Relaxed structures from a DFT study of N on O's site in a stack of orthorhombic Hf0.5Zr0.5O2 between W(001) electrodes with 6.0 more O per nm²

They can include metastable forms and reference structures, such as a clean host or a free molecule. Learned potentials proposed many of the starting structures, and made any amorphous part.

A periodic cell (Hf30NO135W78Zr30), relaxed in r2SCAN:
274
Lattice="11.3919 0 0 0.3881 11.6729 0 0.3466 0.543 26.3883" pbc="T T T"
W 7.393 2.406 0
W 9.286 4.973 0.012
W 6.711 6.902 0.037
W 11.206 7.636 0
W 8.492 9.492 0.034
W 9.921 0.433 0.118
W 2.97 1.539 0.136
W 0.44 3.232 0.097
W 2.297 5.937 0.083
W 4.066 8.76 0.057
W 7.044 4.611 1.539
W 6.29 9.171 1.544
W 7.731 0.111 1.582
W 0.734 0.959 1.58
W 5.189 2.02 1.57
W 9.57 2.716 1.601
W 2.629 3.771 1.59
W 11.411 5.439 1.604
W 4.473 6.496 1.561
W 8.909 7.243 1.56
W 1.896 8.221 1.554
W 10.694 9.903 1.561
W 3.744 10.974 1.582
W 4.837 4.191 3.147
W 6.682 6.866 3.136
W 9.943 0.535 3.206
W 2.986 1.491 3.198
W 7.39 2.361 3.178
W 0.4 3.231 3.203
W 9.222 5.024 3.165
W 2.249 5.968 3.175
W 11.074 7.729 3.163
W 4.106 8.685 3.16
W 8.514 9.539 3.158
W 1.524 10.446 3.17
W 5.94 11.379 3.159
W 4.464 6.413 4.629
W 0.778 1.016 4.722
W 5.204 1.924 4.731
W 9.59 2.792 4.734
W 2.62 3.711 4.667
W 7.027 4.59 4.695
W 11.422 5.489 4.713
W 8.865 7.292 4.679
W 1.891 8.205 4.662
W 6.307 9.105 4.669
W 10.718 9.998 4.694
W 3.751 10.912 4.671
W 7.75 0.111 4.751
W 6.637 6.827 6.249
W 9.922 0.626 6.336
W 3.022 1.432 6.333
W 7.374 2.343 6.347
W 4.821 4.172 6.296
W 9.204 5.025 6.282
W 2.244 5.957 6.272
W 11.058 7.747 6.263
W 4.082 8.642 6.288
W 8.564 9.557 6.3
W 1.579 10.444 6.286
W 5.944 11.281 6.309
W 0.427 3.29 6.354
W 4.425 6.43 7.627
W 2.659 3.725 7.66
W 6.373 9.08 7.744
W 3.744 10.813 7.736
W 0.736 0.973 7.805
W 8.741 7.216 7.799
W 1.717 8.05 7.785
W 10.799 10.099 7.755
W 5.365 1.852 7.915
W 9.662 2.949 7.94
W 7.096 4.618 7.881
W 11.298 5.712 7.918
W 8.132 11.525 8.102
O 6.157 0.708 9.301
O 8.369 3.831 9.344
O 9.858 6.349 9.269
O 11.787 11.402 9.34
O 10.569 9.035 9.433
O 1.661 1.734 9.521
O 2.748 4.217 9.51
O 4.227 6.674 9.536
O 7.781 7.774 9.548
O 5.504 9.246 9.485
O 8.842 0.998 9.554
O 6.317 5.185 9.744
O 3.35 10.607 9.682
O 1.764 8.18 9.797
O 4.866 2.822 9.872
O 10.649 2.96 9.869
O 0.617 5.507 9.91
O 8.202 10.45 9.922
Zr 8.124 5.841 10.446
Zr 3.682 8.491 10.41
Zr 11.329 7.375 10.526
Zr 10.141 10.777 10.521
Zr 1.067 3.623 10.593
Zr 4.427 4.847 10.572
Zr 2.096 11.816 10.751
Zr 8.91 2.429 10.923
Zr 7.016 9.115 10.921
Zr 5.236 1.27 11.065
O 7.083 1.865 11.86
O 8.253 4.293 11.94
O 9.793 6.44 11.866
O 3.68 6.634 11.896
O 5.18 8.74 11.935
O 10.636 8.988 11.904
O 6.217 11.095 11.89
O 0.592 11.151 11.939
O 1.233 1.888 12.047
O 2.883 4.06 11.973
O 3.411 0.484 12.059
O 7.296 7.225 12.113
O 9.244 0.358 12.236
O 2.789 9.612 12.172
O 5.59 4.991 12.399
O 1.087 7.314 12.411
O 0.468 4.61 12.47
O 8.203 9.679 12.523
O 10.049 2.68 12.653
O 4.882 2.408 12.788
Hf 2.151 5.721 13.128
Hf 5.367 6.947 13.126
Hf 0.956 9.287 13.11
Hf 4.561 10.376 13.126
Hf 9.971 4.685 13.205
Hf 9.154 7.988 13.155
Hf 7.838 11.656 13.158
Hf 11.085 1.045 13.292
Hf 2.904 2.369 13.286
Hf 6.631 3.476 13.253
O 7.271 1.696 14.428
O 3.673 6.499 14.443
O 5.152 8.7 14.392
O 10.59 8.806 14.441
O 0.714 10.966 14.433
O 6.072 11.2 14.416
O 2.778 4.004 14.539
O 8.16 4.218 14.481
O 9.68 6.347 14.457
O 1.198 1.813 14.581
O 3.385 10.474 14.821
O 6.123 6.081 14.888
O 7.883 8.082 14.857
O 1.659 8.386 14.886
O 8.526 10.748 14.866
O 9.915 1.021 15.027
O 3.633 1.374 15.007
O 10.596 3.769 15.046
O 1.034 5.749 14.956
O 5.557 3.481 15.09
Zr 10.409 10.611 15.65
Zr 5.544 1.434 15.698
Zr 8.901 2.641 15.735
Zr 7.969 6.094 15.74
Zr 3.51 8.412 15.7
Zr 6.877 9.66 15.688
Zr 1.074 3.76 15.823
Zr 4.407 5.008 15.784
Zr 11.38 7.263 15.76
Zr 2.368 11.926 15.85
O 8.271 4.413 17.035
O 9.8 6.561 17.011
O 3.809 6.806 17.042
O 5.318 8.963 16.99
O 10.813 9.019 16.975
O 0.62 11.411 17.006
O 6.14 11.441 17
O 7.392 1.881 17.053
O 2.931 4.31 17.136
O 1.429 2.154 17.161
O 2.797 9.588 17.322
O 7.353 7.258 17.444
N 8.306 9.878 17.407
O 9.289 11.04 17.403
O 4.941 2.415 17.497
O 10.076 2.605 17.484
O 0.441 4.777 17.541
O 5.675 5.109 17.469
O 1.178 7.355 17.498
O 3.127 0.4 17.577
Hf 6.648 3.499 18.263
Hf 9.941 4.686 18.294
Hf 5.471 7.08 18.304
Hf 9.124 8.091 18.28
Hf 0.992 9.42 18.259
Hf 4.587 10.466 18.259
Hf 11.3 1.252 18.424
Hf 3.116 2.437 18.392
Hf 2.159 5.811 18.395
Hf 7.682 11.81 18.378
O 10.592 8.876 19.544
O 0.638 11.059 19.495
O 7.165 1.767 19.636
O 8.188 4.145 19.579
O 9.652 6.349 19.574
O 3.702 6.464 19.637
O 5.097 8.703 19.552
O 6.075 11.151 19.561
O 2.663 4.008 19.724
O 9.824 1.142 19.836
O 1.295 1.801 19.779
O 5.366 3.531 19.873
O 10.695 3.693 19.938
O 1.686 8.416 19.907
O 3.367 10.469 19.936
O 6.17 6.104 19.989
O 7.91 8.173 19.978
O 3.751 1.387 20.053
O 0.969 5.816 20.109
O 8.501 10.83 20.055
Zr 11.351 7.396 20.845
Zr 10.371 10.84 20.767
Zr 5.561 1.467 20.905
Zr 8.945 2.677 20.885
Zr 4.453 4.949 20.938
Zr 7.957 6.168 20.886
Zr 3.465 8.502 20.879
Zr 6.937 9.676 20.95
Zr 2.545 11.943 20.998
Zr 1.012 3.795 21.066
O 0.796 11.346 22.029
O 8.333 4.519 22.149
O 10.745 9.243 22.109
O 6.339 11.526 22.121
O 7.417 2.073 22.248
O 9.838 6.733 22.156
O 5.301 9.087 22.155
O 4.991 2.783 22.332
O 3.823 6.897 22.256
O 9.441 0.484 22.389
O 1.508 2.14 22.405
O 10.431 2.988 22.361
O 2.921 4.402 22.366
O 1.345 7.707 22.405
O 2.858 9.813 22.42
O 5.836 5.251 22.46
O 7.383 7.416 22.508
O 3.451 0.557 22.575
O 0.499 5.127 22.637
O 8.235 9.91 22.553
Hf 11.148 1.248 23.257
Hf 0.983 9.66 23.319
Hf 6.684 3.628 23.445
Hf 9.97 4.899 23.386
Hf 2.175 6.132 23.36
Hf 5.567 7.162 23.376
Hf 7.976 11.881 23.437
Hf 3.339 2.507 23.476
Hf 9.188 8.291 23.462
Hf 4.677 10.551 23.497
O 9.376 6.436 24.64
O 10.884 8.817 24.591
O 6.336 11.067 24.6
O 0.953 11.381 24.564
O 5.019 3.796 24.65
O 8.308 3.968 24.714
O 5.054 8.659 24.674
O 3.657 5.988 24.836
O 6.976 1.743 24.853
O 10.185 1.848 24.855
O 9.187 11.094 24.867
O 4.154 1.278 24.951
O 2.08 2.992 25.042
O 6.342 6.205 24.995
O 1.425 7.2 25.01
O 3.228 10.284 25.023
O 11.025 4.543 25.093
O 7.977 8.659 25.071
W 5.172 4.869 26.272
W 6.236 12.07 26.311
W 1.877 10.944 26.384

A periodic cell (Hf30NO135W78Zr30), relaxed in r2SCAN:
274
Lattice="11.3919 0 0 0.3881 11.6729 0 0.3466 0.543 26.3883" pbc="T T T"
W 9.287 4.94 0.002
W 6.711 6.874 0.036
W 11.177 7.586 0.005
W 4.085 8.726 0.048
W 8.503 9.451 0.039
W 1.552 10.388 0.004
W 9.932 0.387 0.129
W 2.977 1.498 0.115
W 0.437 3.184 0.085
W 2.294 5.909 0.085
W 7.043 4.573 1.542
W 7.738 0.07 1.596
W 0.742 0.925 1.59
W 5.193 1.979 1.576
W 9.572 2.682 1.606
W 2.632 3.732 1.591
W 11.416 5.397 1.609
W 4.471 6.462 1.578
W 8.914 7.2 1.577
W 1.902 8.193 1.555
W 6.297 9.134 1.557
W 10.702 9.859 1.575
W 3.759 10.945 1.591
W 6.683 6.83 3.145
W 9.949 0.5 3.211
W 2.993 1.457 3.205
W 7.393 2.326 3.181
W 0.404 3.195 3.211
W 4.836 4.153 3.154
W 9.226 4.988 3.171
W 2.248 5.929 3.182
W 11.079 7.692 3.176
W 4.11 8.65 3.167
W 8.519 9.502 3.171
W 1.533 10.411 3.18
W 5.947 11.342 3.169
W 4.461 6.374 4.642
W 0.784 0.981 4.734
W 5.208 1.887 4.738
W 9.593 2.76 4.743
W 2.621 3.675 4.682
W 7.027 4.554 4.7
W 11.423 5.456 4.723
W 8.866 7.258 4.692
W 1.895 8.17 4.67
W 6.312 9.072 4.689
W 10.724 9.965 4.706
W 3.759 10.876 4.686
W 8.145 11.753 4.763
W 6.631 6.789 6.249
W 9.931 0.596 6.34
W 3.03 1.385 6.346
W 7.375 2.319 6.348
W 4.815 4.138 6.304
W 9.208 4.996 6.289
W 2.238 5.916 6.287
W 11.067 7.722 6.28
W 4.085 8.598 6.294
W 8.571 9.535 6.314
W 1.588 10.41 6.302
W 5.958 11.248 6.324
W 0.423 3.256 6.371
W 4.417 6.4 7.648
W 2.654 3.672 7.688
W 0.75 0.963 7.825
W 8.74 7.195 7.791
W 1.738 8.031 7.784
W 6.384 9.009 7.784
W 10.799 10.086 7.774
W 3.775 10.76 7.757
W 5.351 1.839 7.912
W 7.107 4.599 7.887
W 11.278 5.697 7.943
W 9.65 2.903 7.966
W 8.142 11.532 8.11
O 6.161 0.725 9.301
O 8.348 3.838 9.345
O 9.828 6.381 9.297
O 11.78 11.402 9.358
O 8.851 1.059 9.507
O 1.66 1.735 9.513
O 2.727 4.232 9.513
O 4.187 6.681 9.543
O 7.692 7.835 9.451
O 10.552 9.042 9.456
O 5.447 9.254 9.495
O 6.301 5.208 9.725
O 3.315 10.632 9.677
O 4.846 2.834 9.832
O 1.749 8.184 9.789
O 10.641 2.988 9.87
O 0.598 5.542 9.907
O 8.209 10.488 9.923
Zr 8.086 5.893 10.465
Zr 3.65 8.509 10.46
Zr 10.142 10.8 10.548
Zr 1.05 3.653 10.616
Zr 4.412 4.869 10.593
Zr 11.312 7.412 10.574
Zr 2.094 11.832 10.803
Zr 8.901 2.452 10.947
Zr 6.99 9.162 10.927
Zr 5.219 1.304 11.066
O 7.06 1.911 11.841
O 8.247 4.335 11.925
O 9.769 6.502 11.878
O 3.668 6.692 11.906
O 10.629 9.052 11.924
O 6.201 11.124 11.862
O 1.223 1.929 12.036
O 2.863 4.121 11.972
O 5.165 8.787 11.951
O 0.573 11.199 11.973
O 3.405 0.525 12.065
O 7.267 7.27 12.051
O 9.214 0.427 12.197
O 2.754 9.674 12.175
O 5.588 5.042 12.386
O 1.068 7.372 12.426
O 0.452 4.662 12.459
O 8.186 9.718 12.516
O 4.858 2.483 12.739
O 10.044 2.726 12.654
Hf 2.129 5.78 13.148
Hf 9.958 4.732 13.213
Hf 5.354 6.993 13.151
Hf 9.161 8.05 13.2
Hf 0.91 9.364 13.194
Hf 4.554 10.409 13.162
Hf 7.812 11.698 13.157
Hf 11.055 1.074 13.332
Hf 2.891 2.419 13.287
Hf 6.615 3.512 13.259
O 7.255 1.744 14.402
O 3.666 6.519 14.448
O 5.107 8.731 14.392
O 6.057 11.262 14.399
O 2.747 4.049 14.533
O 8.149 4.256 14.474
O 9.668 6.377 14.463
O 10.579 8.813 14.474
O 0.606 11.015 14.495
O 1.192 1.853 14.55
O 7.847 8.1 14.83
O 3.354 10.511 14.83
O 8.55 10.834 14.838
O 6.105 6.105 14.902
O 1.665 8.432 14.916
O 3.637 1.434 14.99
O 10.588 3.833 15.043
O 1.016 5.809 14.959
O 9.922 1.131 15.053
O 5.538 3.512 15.074
Zr 5.545 1.457 15.713
Zr 7.964 6.132 15.745
Zr 3.514 8.437 15.735
Zr 8.884 2.714 15.761
Zr 1.053 3.813 15.83
Zr 4.396 5.024 15.795
Zr 11.367 7.33 15.779
Zr 6.917 9.694 15.751
Zr 2.352 11.983 15.826
Zr 10.268 10.776 15.922
O 7.358 1.936 16.997
O 8.251 4.464 17.029
O 9.787 6.648 17.013
O 3.805 6.807 17.042
O 5.328 8.966 16.99
O 10.829 9.098 17.02
O 0.807 11.344 17.046
O 6.17 11.47 16.988
O 1.378 2.155 17.106
O 2.898 4.316 17.116
N 8.233 9.838 17.312
O 2.885 9.543 17.418
O 4.927 2.453 17.524
O 10.092 2.792 17.53
O 0.451 4.855 17.549
O 5.617 5.103 17.523
O 7.351 7.16 17.494
O 1.187 7.413 17.524
O 3.147 0.421 17.568
O 9.834 11.9 17.613
Hf 9.077 8.232 18.249
Hf 7.89 11.721 18.242
Hf 11.166 1.236 18.325
Hf 6.658 3.504 18.263
Hf 9.937 4.79 18.29
Hf 5.482 7.097 18.308
Hf 1.039 9.459 18.277
Hf 4.632 10.504 18.263
Hf 3.066 2.441 18.355
Hf 2.173 5.853 18.374
O 10.61 8.955 19.54
O 0.749 11.11 19.542
O 6.147 11.236 19.529
O 7.302 1.786 19.561
O 8.177 4.271 19.562
O 9.703 6.435 19.585
O 3.709 6.547 19.629
O 5.185 8.761 19.554
O 1.281 1.908 19.673
O 2.742 4.061 19.692
O 5.483 3.526 19.979
O 10.652 3.841 20.016
O 7.933 8.204 20.011
O 1.686 8.472 19.982
O 3.45 10.496 20.015
O 8.562 10.849 20.031
O 10.027 1.215 20.08
O 3.748 1.447 20.067
O 1.029 5.847 20.123
O 6.144 6.163 20.056
Zr 5.645 1.458 20.798
Zr 8.935 2.744 20.835
Zr 8 6.183 20.847
Zr 11.332 7.42 20.808
Zr 10.43 10.844 20.773
Zr 4.45 4.985 20.905
Zr 3.513 8.495 20.863
Zr 6.899 9.727 20.878
Zr 2.456 12.025 20.855
Zr 1.047 3.809 20.982
O 8.286 4.507 22.147
O 5.344 9.022 22.143
O 10.712 9.211 22.12
O 0.867 11.271 22.062
O 6.27 11.509 22.107
O 7.459 1.99 22.207
O 9.856 6.68 22.161
O 3.796 6.851 22.243
O 1.452 2.121 22.309
O 2.949 4.334 22.342
O 5.024 2.592 22.418
O 10.319 2.926 22.441
O 5.757 5.176 22.509
O 1.234 7.614 22.46
O 9.855 11.981 22.509
O 7.407 7.302 22.566
O 2.891 9.575 22.556
O 8.161 9.854 22.559
O 3.667 12.122 22.598
O 0.514 5.011 22.654
Hf 11.129 1.198 23.235
Hf 2.158 6.07 23.342
Hf 0.981 9.582 23.317
Hf 3.281 2.397 23.395
Hf 6.678 3.556 23.389
Hf 9.97 4.839 23.358
Hf 5.564 7.113 23.36
Hf 9.158 8.244 23.436
Hf 4.639 10.506 23.439
Hf 7.948 11.806 23.406
O 10.857 8.772 24.624
O 6.291 11.019 24.607
O 0.95 11.314 24.61
O 5.136 3.769 24.726
O 8.29 3.892 24.72
O 9.356 6.379 24.653
O 5.027 8.608 24.675
O 3.631 5.916 24.849
O 4.151 1.271 24.938
O 6.988 1.663 24.871
O 10.262 1.815 24.89
O 9.138 11.063 24.901
O 2.072 2.926 25.023
O 6.324 6.202 25.022
O 1.427 7.163 25.026
O 11.015 4.514 25.102
O 7.975 8.623 25.085
O 3.267 10.29 25.069
W 5.177 4.843 26.288
W 6.254 12.034 26.293
W 7.755 2.886 26.374

A periodic cell (Hf30NO135W78Zr30), relaxed in HSE06:
274
Lattice="11.3919 0 0 0.3881 11.6729 0 0.3466 0.543 26.3883" pbc="T T T"
W 9.283 4.928 0.003
W 6.705 6.871 0.047
W 11.166 7.587 0.007
W 4.085 8.724 0.05
W 8.5 9.446 0.033
W 1.556 10.376 0.009
W 9.945 0.396 0.148
W 2.982 1.506 0.121
W 0.433 3.18 0.093
W 2.277 5.905 0.095
W 7.037 4.57 1.548
W 7.742 0.064 1.597
W 0.741 0.925 1.595
W 5.192 1.974 1.574
W 9.567 2.683 1.615
W 2.627 3.732 1.598
W 11.409 5.391 1.616
W 4.459 6.461 1.58
W 8.91 7.193 1.581
W 1.895 8.19 1.558
W 6.292 9.128 1.558
W 10.701 9.854 1.573
W 3.753 10.942 1.589
W 9.95 0.496 3.217
W 2.992 1.454 3.215
W 7.388 2.326 3.182
W 0.398 3.193 3.227
W 4.83 4.15 3.169
W 9.221 4.984 3.181
W 2.241 5.923 3.194
W 6.676 6.829 3.158
W 11.072 7.682 3.184
W 4.107 8.646 3.176
W 8.52 9.498 3.174
W 1.533 10.407 3.184
W 5.947 11.336 3.176
W 4.454 6.372 4.645
W 0.782 0.972 4.727
W 5.204 1.882 4.731
W 9.587 2.753 4.748
W 2.611 3.67 4.685
W 7.019 4.55 4.703
W 11.412 5.448 4.729
W 8.858 7.248 4.692
W 1.885 8.165 4.676
W 6.313 9.066 4.684
W 10.716 9.956 4.7
W 3.759 10.873 4.682
W 8.143 11.747 4.757
W 9.939 0.569 6.334
W 3.017 1.377 6.347
W 7.359 2.316 6.333
W 4.803 4.133 6.318
W 9.198 4.989 6.302
W 2.237 5.91 6.292
W 6.624 6.788 6.258
W 11.052 7.715 6.277
W 4.088 8.594 6.3
W 8.568 9.533 6.312
W 1.587 10.405 6.301
W 5.961 11.247 6.332
W 0.4 3.234 6.387
W 2.625 3.661 7.695
W 4.412 6.395 7.652
W 0.749 0.947 7.822
W 8.738 7.18 7.796
W 1.686 7.989 7.812
W 6.362 9.018 7.772
W 10.813 10.08 7.789
W 3.781 10.773 7.759
W 5.377 1.792 7.918
W 7.108 4.606 7.898
W 9.571 2.791 7.98
W 11.29 5.733 7.97
W 8.261 11.618 8.119
O 6.24 0.814 9.326
O 9.839 6.389 9.302
O 11.781 11.386 9.347
O 8.285 3.788 9.354
O 7.701 7.842 9.449
O 8.91 1.1 9.487
O 1.612 1.73 9.515
O 2.709 4.216 9.512
O 4.181 6.666 9.545
O 10.56 9.043 9.472
O 5.457 9.269 9.483
O 6.305 5.23 9.726
O 3.3 10.637 9.652
O 1.753 8.182 9.799
O 4.823 2.84 9.859
O 10.607 3.051 9.862
O 0.601 5.55 9.925
O 8.21 10.51 9.886
Zr 3.659 8.498 10.448
Zr 8.081 5.904 10.46
Zr 10.149 10.788 10.536
Zr 1.033 3.657 10.613
Zr 4.41 4.849 10.579
Zr 11.317 7.413 10.585
Zr 2.103 11.841 10.8
Zr 7.002 9.178 10.908
Zr 8.902 2.482 10.972
Zr 5.243 1.327 11.077
O 7.072 1.937 11.86
O 8.266 4.35 11.928
O 9.769 6.521 11.881
O 3.676 6.709 11.905
O 5.179 8.799 11.925
O 10.649 9.062 11.925
O 6.215 11.143 11.867
O 3.419 0.535 12.034
O 1.235 1.935 12.031
O 2.863 4.134 11.967
O 7.27 7.287 12.029
O 0.587 11.213 11.964
O 9.213 0.449 12.163
O 2.769 9.679 12.155
O 5.588 5.043 12.363
O 1.073 7.377 12.423
O 0.457 4.669 12.453
O 8.208 9.731 12.474
O 10.06 2.739 12.64
O 4.862 2.489 12.736
Hf 2.134 5.787 13.148
Hf 5.358 6.997 13.138
Hf 9.97 4.741 13.223
Hf 9.165 8.064 13.2
Hf 0.923 9.367 13.194
Hf 4.562 10.411 13.154
Hf 7.824 11.704 13.165
Hf 11.059 1.079 13.329
Hf 2.896 2.428 13.285
Hf 6.608 3.53 13.279
O 7.235 1.745 14.416
O 3.68 6.508 14.449
O 5.083 8.729 14.373
O 6.075 11.244 14.405
O 1.205 1.842 14.547
O 2.736 4.052 14.536
O 8.164 4.242 14.484
O 9.653 6.382 14.468
O 10.598 8.796 14.471
O 0.587 11.019 14.49
O 7.835 8.105 14.82
O 3.341 10.516 14.814
O 8.571 10.811 14.821
O 6.123 6.083 14.877
O 1.678 8.423 14.914
O 9.903 1.136 15.034
O 3.65 1.425 14.978
O 10.601 3.821 15.042
O 1.002 5.811 14.955
O 5.52 3.512 15.076
Zr 5.545 1.463 15.722
Zr 7.966 6.139 15.745
Zr 3.519 8.445 15.732
Zr 8.895 2.718 15.774
Zr 1.057 3.823 15.834
Zr 4.4 5.034 15.798
Zr 11.375 7.337 15.782
Zr 6.934 9.699 15.76
Zr 2.363 11.989 15.823
Zr 10.274 10.784 15.924
O 7.36 1.955 17
O 8.262 4.477 17.032
O 9.793 6.66 17.013
O 3.821 6.817 17.036
O 5.332 8.982 16.976
O 10.841 9.108 17.014
O 0.816 11.355 17.039
O 6.189 11.478 16.986
O 1.387 2.163 17.102
O 2.901 4.33 17.112
N 8.252 9.851 17.3
O 2.891 9.55 17.406
O 3.159 0.429 17.549
O 4.931 2.46 17.52
O 10.1 2.8 17.526
O 0.457 4.861 17.544
O 5.626 5.111 17.509
O 7.354 7.177 17.473
O 1.195 7.419 17.514
O 9.839 11.917 17.591
Hf 7.899 11.729 18.245
Hf 11.17 1.237 18.327
Hf 6.659 3.512 18.271
Hf 9.943 4.792 18.299
Hf 5.492 7.1 18.308
Hf 9.079 8.237 18.252
Hf 1.047 9.459 18.279
Hf 4.635 10.509 18.261
Hf 3.071 2.443 18.357
Hf 2.173 5.859 18.379
O 5.17 8.765 19.546
O 10.621 8.944 19.542
O 0.735 11.111 19.538
O 6.157 11.231 19.526
O 7.288 1.79 19.568
O 8.191 4.26 19.568
O 9.693 6.439 19.591
O 3.72 6.542 19.632
O 1.294 1.898 19.673
O 2.734 4.067 19.691
O 5.468 3.527 19.979
O 10.662 3.829 20.021
O 6.157 6.15 20.046
O 7.914 8.201 20.001
O 1.694 8.458 19.979
O 3.435 10.496 20.006
O 8.573 10.834 20.021
O 10.013 1.213 20.074
O 3.754 1.437 20.065
O 1.016 5.847 20.119
Zr 5.643 1.465 20.805
Zr 8.941 2.743 20.843
Zr 11.335 7.422 20.817
Zr 10.432 10.845 20.775
Zr 4.455 4.992 20.906
Zr 8.003 6.187 20.853
Zr 3.515 8.5 20.861
Zr 6.903 9.733 20.874
Zr 2.462 12.026 20.859
Zr 1.055 3.814 20.981
O 8.294 4.51 22.145
O 5.343 9.022 22.13
O 10.715 9.215 22.115
O 0.865 11.277 22.052
O 6.277 11.508 22.088
O 7.458 1.992 22.202
O 9.856 6.685 22.161
O 3.796 6.855 22.246
O 1.447 2.123 22.305
O 2.949 4.337 22.331
O 5.025 2.591 22.425
O 10.308 2.915 22.449
O 5.756 5.182 22.5
O 1.229 7.61 22.462
O 2.886 9.577 22.54
O 8.151 9.845 22.544
O 9.855 11.969 22.505
O 0.518 5.003 22.648
O 7.411 7.295 22.562
O 3.664 12.124 22.596
Hf 11.125 1.186 23.24
Hf 2.157 6.069 23.35
Hf 0.977 9.583 23.314
Hf 3.273 2.396 23.397
Hf 6.682 3.562 23.388
Hf 9.977 4.833 23.364
Hf 5.57 7.118 23.363
Hf 9.153 8.243 23.447
Hf 4.627 10.493 23.442
Hf 7.936 11.798 23.401
O 10.862 8.766 24.625
O 6.266 11.043 24.597
O 0.961 11.303 24.6
O 5.182 3.79 24.742
O 8.29 3.888 24.729
O 9.373 6.368 24.661
O 5.015 8.619 24.668
O 4.15 1.3 24.948
O 6.996 1.653 24.884
O 10.236 1.773 24.898
O 3.605 5.896 24.869
O 9.096 11.006 24.88
O 2.076 2.927 25.034
O 6.309 6.219 25.034
O 1.419 7.153 25.039
O 11.014 4.5 25.11
O 7.963 8.597 25.091
O 3.264 10.285 25.076
W 5.177 4.844 26.303
W 6.265 12.042 26.288
W 7.759 2.881 26.375
